Relaxed point defects in Cu2MgSiTe3S (Cm)

Each is one defect in a periodic cell, named by the atoms that it adds and removes. Nearby atoms may have rearranged, and its site needn't be the most stable one. Unless it was free, the lattice is the bulk crystal's, which may come from another functional.

One S vacancy (Cu12Mg6S5Si6Te18, charge -2), loosely relaxed in r2SCAN+rVV10:
47
Lattice="4.0777 8.3899 -5.6491 4.3084 8.3899 5.6504 8.3861 -8.3899 0.0013" pbc="T T T"
S 8.154 4.192 -4.345
Mg 5.154 8.427 -3.604
Mg 10.279 4.101 -3.036
Si 6.381 4.254 -3.039
Si 10.897 -0.054 -2.819
Te 2.196 2.047 -1.601
Te 6.227 6.325 -1.611
Te 6.25 10.456 -1.579
Te 6.288 -2.179 -1.463
Te 6.283 2.25 -1.474
Te 14.79 6.168 -1.408
Te 10.54 6.385 -1.442
Te 10.548 10.355 -1.417
Te 10.386 -2.08 -1.294
Te 10.392 1.963 -1.286
Cu 8.533 15.643 -0.184
Cu 8.542 -7.088 -0.137
Cu 8.337 6.525 -0.098
Cu 8.333 10.397 -0.056
Cu 4.209 -2.287 0.034
Cu 4.193 2.251 0.019
Cu 12.592 2.321 -0.016
Cu 4.205 6.023 -0.024
Cu 12.649 6.155 0.046
Cu 8.289 1.847 0.12
Cu 12.659 10.638 0.07
Cu 8.283 -2.086 0.152
Te 8.68 12.824 1.025
Te 8.629 -4.475 1.174
Te 8.618 4.23 1.172
Te 4.482 8.376 1.153
S 8.316 8.438 1.204
S 8.219 -0.085 1.341
Te 4.365 -0.004 1.263
S 4.051 4.152 1.307
S 12.453 4.212 1.28
Te 13.034 8.39 1.306
Mg 6.179 4.166 2.549
Mg 14.638 4.298 2.461
Mg 10.481 8.422 2.478
Si 6.469 -0.02 2.647
Mg 10.401 -0.009 2.577
Si 10.73 4.203 2.646
Si 6.615 8.416 2.564
Si 2.308 4.147 2.659
Te 6.509 6.428 4.1
Te 10.71 2.208 4.239

One S vacancy (Cu12Mg6S5Si6Te18, charge -1, atomic moments summing to 0.6 μB), loosely relaxed in r2SCAN+rVV10:
47
Lattice="4.0777 8.3899 -5.6491 4.3084 8.3899 5.6504 8.3861 -8.3899 0.0013" pbc="T T T"
S 8.128 4.193 -4.374
Mg 5.547 8.426 -3.531
Si 10.901 -0.041 -3.083
Mg 10.278 4.145 -3.112
Si 6.385 4.252 -3.04
Te 6.254 6.306 -1.581
Te 6.266 10.49 -1.556
Te 6.287 -2.2 -1.463
Te 2.125 1.996 -1.497
Te 6.296 2.252 -1.48
Te 10.523 6.378 -1.459
Te 10.451 -2.007 -1.405
Te 10.454 1.951 -1.444
Te 14.765 6.172 -1.392
Te 10.511 10.354 -1.423
Cu 8.354 6.504 -0.058
Cu 4.187 -2.292 -0.001
Cu 8.367 1.837 0.03
Cu 4.205 2.287 -0.003
Cu 12.566 2.314 -0.041
Cu 4.198 6.045 -0.036
Cu 12.613 6.113 0.025
Cu 8.326 10.36 -0.023
Cu 12.611 10.645 0.041
Cu 8.487 -7.041 0.09
Cu 8.344 -2.021 0.066
Cu 8.451 15.594 0.077
Te 8.683 -4.407 1.143
Te 8.645 12.783 1.077
Te 4.392 0.005 1.206
Te 8.638 4.187 1.172
Te 4.451 8.386 1.155
S 8.269 8.413 1.247
Te 12.952 8.377 1.238
S 8.22 -0.063 1.312
S 4.079 4.178 1.296
S 12.446 4.186 1.28
Mg 14.601 4.24 2.523
Mg 10.431 8.413 2.501
Si 6.476 -0.017 2.646
Mg 10.373 -0.012 2.582
Mg 6.192 4.187 2.575
Si 6.555 8.406 2.6
Si 2.354 4.166 2.656
Si 10.741 4.178 2.654
Te 6.405 6.449 4.195
Te 10.69 2.196 4.271

One Te vacancy (Cu12Mg6S6Si6Te17, charge +2), loosely relaxed in r2SCAN+rVV10:
47
Lattice="4.0777 8.3899 -5.6491 4.3084 8.3899 5.6504 8.3861 -8.3899 0.0013" pbc="T T T"
S 12.158 -0.003 -4.425
S 8.146 4.048 -4.312
Mg 10.332 4.16 -3.155
Si 10.469 0.002 -3.048
Si 6.398 4.13 -3.016
Mg 5.475 8.405 -2.753
Te 10.511 -1.988 -1.504
Te 10.49 1.971 -1.471
Te 6.421 6.168 -1.535
Te 14.643 6.214 -1.492
Te 10.455 6.403 -1.481
Te 10.399 10.397 -1.515
Te 6.388 10.635 -1.498
Te 6.322 -2.242 -1.386
Te 2.041 1.983 -1.441
Te 6.282 2.181 -1.375
Cu 4.148 -2.88 -0.309
Cu 4.095 2.846 -0.336
Cu 12.621 2.291 -0.059
Cu 4.266 6.098 -0.112
Cu 12.536 10.643 -0.065
Cu 8.29 -6.502 -0.015
Cu 8.458 -1.939 0.009
Cu 8.413 1.936 0.015
Cu 12.563 6.04 0.005
Cu 8.305 14.879 -0.008
Cu 8.394 6.516 0.056
Cu 8.366 10.267 0.076
Te 8.673 -4.221 1.133
Te 4.554 8.39 1.099
Te 8.671 12.59 1.13
S 8.246 -0.006 1.166
Te 8.68 4.227 1.156
Te 12.715 8.359 1.161
S 12.428 4.158 1.257
S 4.096 4.306 1.314
S 8.287 8.385 1.302
Mg 10.472 -0.015 2.386
Mg 14.572 4.175 2.49
Mg 6.249 4.329 2.538
Si 2.338 4.242 2.604
Si 10.741 4.188 2.638
Si 6.575 8.406 2.645
Mg 10.353 8.365 2.625
Si 7.144 0.009 2.972
Te 10.572 2.163 4.131
Te 6.416 6.494 4.294

One Te vacancy (Cu12Mg6S6Si6Te17, charge -2), relaxed in r2SCAN+rVV10:
47
Lattice="4.0777 8.3899 -5.6491 4.3084 8.3899 5.6504 8.3861 -8.3899 0.0013" pbc="T T T"
S 12.323 -0.036 -4.49
S 8.234 4.104 -4.305
Si 10.622 0.43 -3.109
Si 6.483 4.176 -3.082
Mg 5.98 8.458 -3.111
Mg 10.655 3.021 -2.132
Te 14.668 6.3 -1.655
Te 10.472 6.204 -1.574
Te 10.452 -1.691 -1.474
Te 2.194 2.063 -1.515
Te 6.283 6.18 -1.518
Te 10.398 10.315 -1.49
Te 6.274 -2.161 -1.427
Te 6.619 2.254 -1.415
Te 6.024 10.694 -1.417
Cu 8.434 -6.481 -0.069
Cu 4.366 2.244 -0.095
Cu 4.127 6.038 -0.082
Cu 12.582 6.037 -0.124
Cu 8.425 6.549 -0.07
Cu 8.219 10.289 -0.077
Cu 8.331 14.85 -0.122
Cu 8.372 -1.941 0.047
Cu 12.515 10.663 -0.032
Cu 4.183 -2.396 0.069
Cu 9.261 1.997 0.061
Cu 11.7 2.165 0.236
Te 12.83 8.33 1.082
Te 4.589 8.386 1.051
Te 8.636 12.589 1.141
Te 4.39 -0.014 1.185
S 8.165 0.045 1.199
S 4.026 4.152 1.221
Te 8.602 4.284 1.202
Te 8.477 -4.252 1.284
S 12.424 4.213 1.299
S 8.341 8.422 1.265
Mg 10.415 0.241 2.159
Mg 6.127 4.19 2.542
Mg 10.475 8.466 2.549
Si 6.501 -0.101 2.615
Si 2.276 4.204 2.563
Si 10.703 4.285 2.645
Mg 14.571 4.405 2.583
Si 6.607 8.424 2.595
Te 10.597 2.238 4.134
Te 6.446 6.435 4.173

One Te vacancy (Cu12Mg6S6Si6Te17, charge +1, atomic moments summing to 0.6 μB), relaxed in r2SCAN+rVV10:
47
Lattice="4.0777 8.3899 -5.6491 4.3084 8.3899 5.6504 8.3861 -8.3899 0.0013" pbc="T T T"
S 12.214 -0.017 -4.332
S 8.145 4.086 -4.29
Mg 10.345 4.229 -3.159
Si 10.402 0.005 -3.147
Si 6.386 4.183 -3.007
Mg 4.799 8.406 -2.056
Te 6.46 6.239 -1.571
Te 10.4 10.391 -1.569
Te 6.46 10.572 -1.576
Te 10.497 -1.963 -1.547
Te 10.491 1.966 -1.531
Te 14.662 6.181 -1.487
Te 10.448 6.429 -1.523
Te 6.338 -2.246 -1.435
Te 2.054 1.963 -1.428
Te 6.295 2.201 -1.407
Cu 4.163 -2.906 -0.351
Cu 4.113 2.835 -0.34
Cu 12.685 2.265 -0.152
Cu 4.297 6.17 -0.161
Cu 12.516 5.951 -0.068
Cu 12.489 10.735 -0.098
Cu 8.304 -6.551 0.022
Cu 8.454 -1.959 0.001
Cu 8.433 1.939 -0.002
Cu 8.322 14.906 0.012
Cu 8.426 6.517 0.059
Cu 8.406 10.272 0.061
Te 8.691 -4.234 1.119
S 8.233 -0.013 1.098
Te 8.695 4.216 1.145
Te 12.686 8.355 1.052
Te 8.668 12.596 1.13
S 12.457 4.109 1.246
Te 4.504 8.412 1.15
S 4.092 4.349 1.268
S 8.281 8.392 1.292
Mg 10.362 -0.017 2.409
Mg 14.592 4.147 2.491
Mg 6.246 4.276 2.511
Si 2.351 4.22 2.596
Si 10.759 4.161 2.619
Si 6.591 8.396 2.647
Mg 10.366 8.378 2.592
Si 7.597 0.026 3.186
Te 10.584 2.175 4.163
Te 6.412 6.458 4.258

One Te vacancy (Cu12Mg6S6Si6Te17, charge -1, atomic moments summing to 0.5 μB), loosely relaxed in r2SCAN+rVV10:
47
Lattice="4.0777 8.3899 -5.6491 4.3084 8.3899 5.6504 8.3861 -8.3899 0.0013" pbc="T T T"
S 12.327 0.02 -4.421
S 8.287 4.104 -4.266
Si 6.513 4.165 -3.053
Mg 6.036 8.427 -3.115
Si 10.601 0.418 -3.026
Mg 10.43 3.256 -2.383
Te 10.456 -1.747 -1.509
Te 2.203 2.077 -1.515
Te 6.296 6.16 -1.495
Te 14.71 6.193 -1.513
Te 10.51 6.262 -1.547
Te 10.419 10.331 -1.484
Te 6.291 -2.177 -1.446
Te 6.617 2.209 -1.422
Te 6.028 10.652 -1.425
Cu 9.06 2.032 -0.135
Cu 4.369 2.256 -0.069
Cu 4.123 6.051 -0.081
Cu 8.43 6.53 -0.058
Cu 8.219 10.289 -0.086
Cu 8.469 -6.465 -0.037
Cu 8.395 -1.907 0.033
Cu 11.658 2.25 0.04
Cu 12.577 6.035 -0.05
Cu 12.529 10.677 -0.016
Cu 8.408 14.898 -0.031
Cu 4.208 -2.405 0.059
Te 12.84 8.35 1.106
Te 4.449 8.408 1.052
Te 8.703 12.581 1.138
Te 4.447 -0.024 1.162
S 8.273 0.071 1.208
S 4.015 4.161 1.226
Te 8.648 4.244 1.173
S 8.266 8.417 1.245
Te 8.496 -4.213 1.275
S 12.395 4.155 1.253
Mg 10.4 0.057 2.453
Mg 6.131 4.182 2.519
Mg 14.585 4.367 2.504
Mg 10.422 8.431 2.506
Si 6.559 -0.063 2.595
Si 2.278 4.173 2.588
Si 6.529 8.454 2.579
Si 10.725 4.245 2.651
Te 6.448 6.444 4.148
Te 10.618 2.239 4.182

One Mg vacancy (Cu12Mg5S6Si6Te18, charge -2), loosely relaxed in r2SCAN+rVV10:
47
Lattice="4.0777 8.3899 -5.6491 4.3084 8.3899 5.6504 8.3861 -8.3899 0.0013" pbc="T T T"
S 12.361 -0.013 -4.307
S 8.119 4.186 -4.348
Si 10.645 -0.002 -3.081
Mg 10.263 4.206 -3.113
Si 6.405 4.255 -2.957
Te 6.28 6.327 -1.615
Te 6.289 10.451 -1.618
Te 10.502 -1.985 -1.494
Te 10.508 1.971 -1.482
Te 10.5 6.436 -1.475
Te 10.494 10.376 -1.494
Te 6.278 -2.198 -1.438
Te 2.101 1.975 -1.441
Te 6.279 2.226 -1.426
Te 14.703 6.162 -1.447
Cu 12.668 2.326 -0.065
Cu 4.266 6.052 -0.07
Cu 8.307 6.508 -0.074
Cu 8.311 10.281 -0.071
Cu 8.407 -1.897 -0.018
Cu 8.401 1.887 -0.027
Cu 12.573 6.086 -0.012
Cu 12.557 10.698 -0.009
Cu 8.371 -6.541 0.057
Cu 4.187 -2.254 0.075
Cu 4.188 2.238 0.074
Cu 8.374 14.908 0.053
Te 8.65 4.226 1.128
Te 4.46 8.394 1.147
Te 8.667 12.557 1.148
Te 8.651 -4.184 1.176
Te 12.799 8.4 1.176
Te 4.388 -0.004 1.309
S 8.309 -0.001 1.269
S 4.038 4.203 1.278
S 12.444 4.186 1.269
S 8.234 8.393 1.265
Mg 6.179 4.219 2.507
Mg 14.597 4.175 2.506
Si 6.528 0.009 2.556
Mg 10.419 -0.001 2.554
Si 10.718 4.216 2.625
Si 6.523 8.397 2.633
Mg 10.35 8.415 2.552
Si 2.339 4.132 2.682
Te 10.619 2.237 4.204
Te 6.42 6.42 4.203

One Si vacancy (Cu12Mg6S6Si5Te18, charge -4), loosely relaxed in r2SCAN+rVV10:
47
Lattice="4.0777 8.3899 -5.6491 4.3084 8.3899 5.6504 8.3861 -8.3899 0.0013" pbc="T T T"
S 12.415 0.013 -4.465
S 8.138 4.163 -4.358
Mg 5.925 8.42 -3.137
Mg 10.251 3.997 -2.966
Si 6.406 4.187 -3.024
Te 2.168 2.046 -1.588
Te 10.514 -1.869 -1.479
Te 10.517 1.849 -1.453
Te 6.316 2.197 -1.465
Te 6.273 6.164 -1.451
Te 14.651 6.214 -1.457
Te 10.495 6.368 -1.527
Te 10.516 10.374 -1.492
Te 6.311 -2.195 -1.428
Te 6.272 10.636 -1.415
Cu 8.503 -6.547 -0.064
Cu 8.403 6.494 -0.053
Cu 4.189 -2.341 -0.007
Cu 8.485 -1.937 0.018
Cu 8.463 1.918 -0.01
Cu 4.197 2.278 -0.025
Cu 12.467 2.399 0.018
Cu 4.083 5.989 -0.021
Cu 8.403 10.297 -0.028
Cu 8.42 14.954 -0.047
Cu 12.501 6.229 0.083
Cu 12.575 10.57 0.082
Te 4.498 8.382 1.097
Te 8.659 12.614 1.127
Te 8.593 -4.24 1.186
Te 4.39 -0.008 1.189
Te 8.628 4.23 1.19
S 8.281 8.387 1.237
S 8.198 0.003 1.257
S 4.025 4.136 1.314
S 12.432 4.267 1.327
Te 12.897 8.395 1.326
Mg 10.388 0.013 2.433
Mg 10.475 8.374 2.403
Mg 6.168 4.189 2.508
Si 6.499 -0.014 2.615
Si 2.277 4.207 2.644
Mg 14.575 4.4 2.622
Si 6.552 8.403 2.587
Si 10.713 4.212 2.666
Te 6.448 6.404 4.127
Te 10.624 2.196 4.195

One Si vacancy (Cu12Mg6S6Si5Te18, charge -3, atomic moments summing to 0.7 μB), loosely relaxed in r2SCAN+rVV10:
47
Lattice="4.0777 8.3899 -5.6491 4.3084 8.3899 5.6504 8.3861 -8.3899 0.0013" pbc="T T T"
S 12.401 0.022 -4.434
S 8.135 4.154 -4.359
Mg 5.952 8.412 -3.16
Mg 10.256 3.935 -3.02
Si 6.406 4.188 -3.019
Te 2.162 2.093 -1.589
Te 6.302 2.195 -1.468
Te 6.27 6.166 -1.453
Te 10.493 6.327 -1.524
Te 10.502 10.366 -1.489
Te 6.3 -2.205 -1.449
Te 10.492 -1.754 -1.427
Te 10.495 1.748 -1.41
Te 14.667 6.207 -1.441
Te 6.271 10.632 -1.436
Cu 8.508 -6.561 -0.061
Cu 8.399 6.488 -0.051
Cu 4.191 -2.347 -0.004
Cu 8.451 -1.927 0.024
Cu 8.427 1.896 0.004
Cu 4.188 2.288 -0.018
Cu 12.475 2.36 0.018
Cu 4.081 6.025 -0.018
Cu 8.391 10.308 -0.025
Cu 8.445 14.974 -0.041
Cu 12.512 6.217 0.079
Cu 12.568 10.572 0.068
Te 4.509 8.386 1.136
Te 8.664 12.629 1.123
Te 8.609 -4.234 1.165
Te 4.399 -0.012 1.172
Te 8.645 4.205 1.165
S 8.28 8.391 1.228
S 8.184 -0.01 1.291
S 4.023 4.164 1.3
S 12.448 4.245 1.303
Te 12.887 8.398 1.315
Mg 10.468 8.377 2.395
Mg 10.384 0.007 2.466
Mg 6.172 4.185 2.5
Si 6.476 -0.033 2.633
Si 2.289 4.217 2.649
Mg 14.602 4.48 2.58
Si 6.574 8.431 2.596
Si 10.729 4.192 2.66
Te 6.464 6.42 4.118
Te 10.627 2.196 4.206

One interstitial S atom (Cu12Mg6S7Si6Te18, charge -2), relaxed in r2SCAN+rVV10:
49
Lattice="4.0777 8.3899 -5.6491 4.3084 8.3899 5.6504 8.3861 -8.3899 0.0013" pbc="T T T"
S 12.461 0.115 -4.256
S 8.208 4.186 -4.306
Mg 10.358 4.166 -3.073
Si 10.697 0.021 -2.971
Si 6.488 4.127 -2.948
Mg 6.099 8.466 -2.804
Te 10.433 -2.11 -1.665
Te 2.119 2.121 -1.661
Te 10.434 6.436 -1.458
Te 10.545 10.411 -1.521
Te 6.421 10.859 -1.497
Te 6.228 -2.307 -1.397
Te 10.573 1.978 -1.364
Te 6.377 2.094 -1.438
Te 6.209 6.099 -1.344
Te 14.525 6.035 -0.841
Cu 4.157 1.873 -0.211
Cu 4.008 5.53 -0.178
Cu 4.035 -2.421 -0.083
Cu 12.72 2.749 -0.061
Cu 12.647 10.791 -0.082
Cu 8.507 -6.452 -0.019
Cu 8.39 -1.96 -0.037
Cu 8.341 6.492 0.016
Cu 8.455 10.294 -0.044
Cu 8.437 1.825 0.06
Cu 8.429 15.042 0.089
Cu 12.269 6.424 0.284
Te 4.765 8.817 0.812
S 4.107 3.642 1.149
Te 8.856 12.625 1.116
Te 8.681 -4.186 1.218
Te 4.338 -0.195 1.224
Te 8.54 4.167 1.19
S 8.231 -0.083 1.312
S 12.204 4.402 1.331
S 8.401 8.411 1.259
Te 12.861 8.645 1.32
S 11.607 -1.981 1.791
Mg 14.567 4.269 2.032
Mg 6.033 4.254 2.457
Si 2.525 4.525 2.536
Si 6.564 8.528 2.452
Si 6.471 0.003 2.595
Mg 10.439 8.273 2.585
Si 10.575 4.122 2.691
Mg 10.239 -0.333 2.805
Te 6.318 6.517 4.072
Te 10.685 2.089 4.164

One interstitial S atom (Cu12Mg6S7Si6Te18, charge -1, atomic moments summing to 0.7 μB), loosely relaxed in r2SCAN+rVV10:
49
Lattice="4.0777 8.3899 -5.6491 4.3084 8.3899 5.6504 8.3861 -8.3899 0.0013" pbc="T T T"
S 8.188 4.177 -4.356
S 12.428 0.078 -4.276
Mg 10.346 4.183 -3.133
Si 10.671 0.037 -2.988
Si 6.478 4.109 -2.996
Mg 6.095 8.462 -2.879
Te 10.461 -2.022 -1.566
Te 2.112 2.025 -1.618
Te 6.372 2.105 -1.465
Te 10.429 6.41 -1.473
Te 10.531 10.38 -1.498
Te 6.423 10.828 -1.528
Te 6.233 -2.288 -1.404
Te 10.529 2.007 -1.409
Te 6.268 6.087 -1.418
Te 14.488 6.1 -0.919
Cu 4.19 1.966 -0.171
Cu 4.049 -2.392 -0.08
Cu 12.685 2.683 -0.134
Cu 12.633 10.747 -0.064
Cu 8.486 -6.475 0
Cu 8.369 -1.942 -0.023
Cu 8.418 1.841 0.047
Cu 4.126 5.822 -0.045
Cu 8.351 6.478 0.016
Cu 8.432 10.28 -0.036
Cu 8.376 14.982 0.1
Cu 12.264 6.296 0.266
Te 4.783 8.723 0.752
S 4.132 3.775 1.119
Te 8.784 12.6 1.136
Te 8.71 -4.182 1.191
Te 4.357 -0.152 1.192
Te 8.592 4.168 1.18
S 8.199 -0.062 1.291
S 8.39 8.391 1.25
Te 12.856 8.557 1.262
S 12.302 4.312 1.353
S 11.602 -1.912 1.917
Mg 14.597 4.235 2.291
Mg 6.098 4.213 2.484
Si 2.509 4.524 2.541
Si 6.572 8.455 2.458
Si 6.462 -0.005 2.604
Mg 10.43 8.283 2.568
Si 10.621 4.135 2.69
Mg 10.163 -0.229 2.789
Te 6.304 6.485 4.099
Te 10.682 2.121 4.181

One interstitial Te atom (Cu12Mg6S6Si6Te19, charge -2), loosely relaxed in r2SCAN+rVV10:
49
Lattice="4.0777 8.3899 -5.6491 4.3084 8.3899 5.6504 8.3861 -8.3899 0.0013" pbc="T T T"
S 7.93 4.193 -4.583
S 4.209 8.279 -4.279
Te 9.15 0.731 -3.89
Mg 10.005 3.398 -3.393
Si 6.381 4.162 -3.066
Mg 6.278 8.343 -3.007
Si 11.102 0.011 -2.632
Te 10.212 5.745 -2.003
Te 6.338 -2.049 -1.555
Te 2.138 1.971 -1.475
Te 6.361 2.135 -1.523
Te 6.288 6.087 -1.384
Te 14.654 6.105 -1.424
Te 6.263 10.604 -1.429
Te 10.508 -2.029 -1.325
Te 10.753 1.958 -1.036
Cu 12.175 10.967 -0.552
Te 11.754 8.315 -0.481
Cu 12.25 5.778 -0.444
Cu 8.487 10.316 -0.184
Cu 4.211 -2.241 -0.065
Cu 4.254 2.245 -0.053
Cu 8.525 6.422 -0.126
Cu 8.436 -6.629 0.043
Cu 8.451 14.841 -0.037
Cu 8.323 -1.939 0.086
Cu 8.402 1.817 0.074
Cu 4.204 6.165 0.106
Cu 12.797 2.432 0.326
S 3.894 4.165 1.148
Te 8.785 4.174 1.147
S 8.316 8.386 1.125
Te 8.59 -4.29 1.157
Te 4.487 -0.02 1.173
Te 8.605 12.553 1.155
S 12.539 4.401 1.35
Te 4.466 8.433 1.315
S 8.203 -0.058 1.37
Mg 6.143 4.645 1.994
Mg 10.611 8.423 2.149
Si 2.288 4.164 2.604
Mg 14.636 4.23 2.603
Si 6.649 8.415 2.583
Mg 10.233 0.041 2.725
Si 10.799 4.286 2.656
Si 6.505 -0.09 2.851
Te 6.109 2.469 3.585
Te 6.468 6.413 4.086
Te 10.605 2.345 4.257

One interstitial Te atom (Cu12Mg6S6Si6Te19, charge -1, atomic moments summing to 0.6 μB), loosely relaxed in r2SCAN+rVV10:
49
Lattice="4.0777 8.3899 -5.6491 4.3084 8.3899 5.6504 8.3861 -8.3899 0.0013" pbc="T T T"
S 7.962 4.279 -4.531
S 4.141 8.305 -4.39
Te 9.012 0.939 -3.758
Mg 10.115 3.587 -3.443
Si 6.372 4.193 -3.058
Mg 6.257 8.335 -3.147
Si 11.074 0.019 -2.756
Te 10.257 5.855 -1.901
Te 6.343 -2.074 -1.549
Te 2.128 1.953 -1.485
Te 6.324 2.183 -1.497
Te 14.652 6.061 -1.452
Te 6.274 10.556 -1.495
Te 10.496 -1.997 -1.401
Te 6.27 6.143 -1.443
Te 10.751 1.988 -1.153
Cu 12.315 5.659 -0.394
Cu 12.267 10.974 -0.424
Te 11.904 8.192 -0.241
Cu 4.22 -2.187 -0.062
Cu 8.458 6.427 -0.117
Cu 8.416 10.291 -0.108
Cu 8.422 14.818 -0.063
Cu 8.403 -6.577 -0.014
Cu 8.421 1.857 0.043
Cu 4.227 2.25 -0.045
Cu 4.188 6.121 0.029
Cu 8.353 -1.875 0.053
Cu 12.808 2.342 0.253
Te 8.63 -4.238 1.095
S 3.941 4.163 1.148
Te 8.732 4.187 1.146
S 8.243 8.365 1.139
Te 4.564 0.013 1.179
Te 8.595 12.557 1.156
Te 4.438 8.375 1.264
S 8.278 -0.017 1.354
S 12.509 4.262 1.359
Mg 6.134 4.505 2.148
Mg 10.466 8.423 2.224
Si 2.309 4.138 2.578
Mg 14.625 4.209 2.593
Si 6.587 8.393 2.584
Mg 10.33 -0.002 2.677
Si 10.758 4.26 2.654
Si 6.605 -0.064 2.845
Te 6.156 2.358 3.785
Te 6.454 6.413 4.113
Te 10.583 2.304 4.234

One interstitial Mg atom (Cu12Mg7S6Si6Te18, charge +1, atomic moments summing to 0.6 μB), relaxed in r2SCAN+rVV10:
49
Lattice="4.0777 8.3899 -5.6491 4.3084 8.3899 5.6504 8.3861 -8.3899 0.0013" pbc="T T T"
S 12.372 -0.007 -4.375
S 8.065 4.186 -4.361
Mg 10.226 4.197 -3.182
Si 10.611 0.009 -3.02
Si 6.376 4.222 -2.976
Mg 6.078 8.413 -3.022
Te 10.5 -1.977 -1.485
Te 2.148 1.987 -1.485
Te 10.49 2.012 -1.51
Te 14.666 6.225 -1.456
Te 10.536 6.396 -1.539
Te 10.532 10.398 -1.539
Te 6.269 -2.284 -1.427
Te 6.262 2.247 -1.431
Te 6.291 6.191 -1.387
Te 6.311 10.63 -1.376
Cu 8.383 -1.892 -0.061
Cu 8.382 1.923 -0.055
Cu 8.468 6.466 -0.065
Cu 8.473 10.253 -0.06
Cu 4.159 -2.32 0.034
Cu 12.534 2.292 0.011
Cu 4.154 6.097 0.036
Cu 12.547 6.099 0.017
Cu 12.542 10.683 0.032
Cu 8.404 -6.394 0.089
Cu 4.175 2.299 0.054
Cu 8.429 14.778 0.063
S 8.059 0.011 1.137
Te 8.676 4.188 1.131
Te 12.88 8.39 1.146
Te 8.67 -4.126 1.195
Te 4.36 -0.008 1.169
Te 4.238 8.402 1.206
S 8.614 8.358 1.171
Te 8.628 12.527 1.193
S 4.038 4.197 1.287
S 12.427 4.195 1.259
Mg 10.089 0.003 2.37
Si 6.781 8.423 2.388
Mg 6.201 4.214 2.465
Mg 14.535 4.208 2.532
Si 6.443 0.007 2.596
Si 10.727 4.185 2.606
Mg 10.548 8.376 2.633
Si 2.363 4.185 2.66
Te 6.469 6.428 4.124
Mg 4.287 8.399 4.051
Te 10.587 2.176 4.192

One interstitial Si atom (Cu12Mg6S6Si7Te18, charge +4), relaxed in r2SCAN+rVV10:
49
Lattice="4.0777 8.3899 -5.6491 4.3084 8.3899 5.6504 8.3861 -8.3899 0.0013" pbc="T T T"
S 12.316 -0.095 -4.433
S 8.013 4.21 -4.385
Mg 10.178 4.069 -3.211
Mg 5.98 8.339 -3.086
Si 10.643 -0.052 -3.02
Si 6.31 4.249 -3.011
Te 10.548 6.287 -1.567
Te 14.528 6.263 -1.602
Te 6.235 -2.169 -1.514
Te 10.458 1.936 -1.475
Te 6.27 2.241 -1.499
Te 10.544 -1.963 -1.368
Te 2.132 2.014 -1.4
Te 6.312 6.189 -1.369
Te 10.509 10.261 -1.431
Te 6.282 10.562 -1.433
Cu 12.517 2.551 -0.161
Cu 8.395 14.864 -0.198
Cu 8.362 -6.622 -0.051
Cu 8.333 -1.926 -0.076
Cu 8.49 6.482 -0.058
Cu 8.335 1.877 -0.025
Cu 4.251 2.345 0.023
Cu 8.396 10.327 -0.018
Cu 12.575 10.718 0.023
Cu 4.299 -2.286 0.122
Cu 12.409 6.122 0.139
Cu 4.23 6.166 0.204
Te 8.554 -4.259 1.021
Te 8.719 4.182 1.066
Te 12.896 8.4 1.148
Te 8.588 12.629 1.092
Te 4.342 0.041 1.203
S 8.086 -0.041 1.16
S 8.317 8.404 1.171
S 12.479 4.208 1.349
Te 4.479 8.556 1.25
S 3.976 4.186 1.42
Mg 10.119 0.249 2.412
Mg 6.348 3.894 2.413
Mg 10.432 8.439 2.467
Si 10.461 -4.319 2.621
Si 6.461 -0.061 2.606
Si 10.7 4.209 2.636
Mg 14.606 4.244 2.602
Si 6.734 8.528 2.609
Si 4.3 6.329 2.665
Te 6.542 6.371 4.059
Te 10.589 2.247 4.207

One interstitial Si atom (Cu12Mg6S6Si7Te18, charge +3, atomic moments summing to 0.7 μB), loosely relaxed in r2SCAN+rVV10:
49
Lattice="4.0777 8.3899 -5.6491 4.3084 8.3899 5.6504 8.3861 -8.3899 0.0013" pbc="T T T"
S 12.322 -0.102 -4.432
S 8.034 4.185 -4.367
Mg 10.203 4.113 -3.189
Mg 5.999 8.346 -3.097
Si 10.648 -0.049 -3.024
Si 6.325 4.238 -3.002
Te 14.51 6.223 -1.567
Te 6.254 -2.173 -1.497
Te 10.47 1.948 -1.485
Te 6.277 2.238 -1.482
Te 10.503 6.33 -1.541
Te 10.523 -1.967 -1.381
Te 2.101 1.994 -1.433
Te 6.284 6.188 -1.382
Te 10.492 10.303 -1.444
Te 6.287 10.567 -1.448
Cu 12.531 2.562 -0.151
Cu 8.384 14.86 -0.234
Cu 8.35 -6.618 -0.045
Cu 8.339 -1.917 -0.044
Cu 8.355 1.882 -0.023
Cu 4.208 2.269 -0.02
Cu 8.439 6.495 -0.04
Cu 8.387 10.325 -0.013
Cu 12.558 10.709 0.013
Cu 4.315 -2.314 0.136
Cu 12.4 6.136 0.123
Cu 4.196 6.147 0.174
Te 8.566 -4.258 1.035
Te 8.707 4.19 1.084
Te 8.602 12.631 1.103
Te 4.369 0.013 1.199
S 8.124 -0.023 1.19
S 8.313 8.409 1.195
Te 12.889 8.409 1.155
Te 4.481 8.607 1.197
S 3.979 4.106 1.342
S 12.472 4.235 1.345
Mg 10.183 0.194 2.437
Mg 6.309 3.972 2.425
Mg 10.426 8.436 2.488
Si 6.477 -0.036 2.616
Si 2.136 4.07 2.588
Si 10.704 4.215 2.639
Mg 14.608 4.235 2.592
Si 4.308 6.335 2.646
Si 6.691 8.495 2.599
Te 6.576 6.384 4.114
Te 10.581 2.246 4.204
